Relaxed crystal structures

Ag2HgGeTe4 (I-4), relaxed in r2SCANh:
{"group": "I-4", "cell": {"a": 6.429, "c": 12.451}, "sites": [["Ag", "2a", 0, 0, 0], ["Ag", "2c", 0, 0.5, 0.25], ["Hg", "2b", 0, 0, 0.5], ["Ge", "2d", 0, 0.5, 0.75], ["Te", "8g", 0.2322, 0.2599, 0.8692]]}
